Relaxed crystal structures

Li2O2 (Cmce), relaxed in r2SCAN:
{"group": "Cmce", "cell": {"a": 5.282, "b": 5.193, "c": 4.983}, "sites": [["Li", "8e", 0.25, 0.35, 0.25], ["O", "8f", 0, 0.0969, 0.1119]]}

Li2O2 (Pnma), relaxed in r2SCAN:
{"group": "Pnma", "cell": {"a": 5.306, "b": 3.955, "c": 6.134}, "sites": [["Li", "4c", 0.9019, 0.25, 0.1104], ["Li", "4c", 0.9307, 0.25, 0.6373], ["O", "8d", 0.2489, 0.0588, 0.1235]]}

Li2O2 (Immm), relaxed in r2SCAN:
{"group": "Immm", "cell": {"a": 3.066, "b": 4, "c": 15.996}, "sites": [["Li", "4j", 0.5, 0, 0.0689], ["Li", "4j", 0.5, 0, 0.3995], ["Li", "4i", 0, 0, 0.2186], ["O", "4g", 0, 0.1887, 0], ["O", "8l", 0, 0.1891, 0.3334]]}

Li2O2 (P-1), relaxed in r2SCAN:
{"group": "P-1", "cell": {"a": 3.119, "b": 4.012, "c": 8.2, "alpha": 79.75, "beta": 79.99, "gamma": 88.33}, "sites": [["Li", "2i", 0.1201, 0.1274, 0.3606], ["Li", "2i", 0.2783, 0.7757, 0.9374], ["Li", "2i", 0.3804, 0.3629, 0.7011], ["O", "2i", 0.1707, 0.8924, 0.1665], ["O", "2i", 0.1822, 0.5148, 0.1685], ["O", "2i", 0.4375, 0.8156, 0.5083]]}
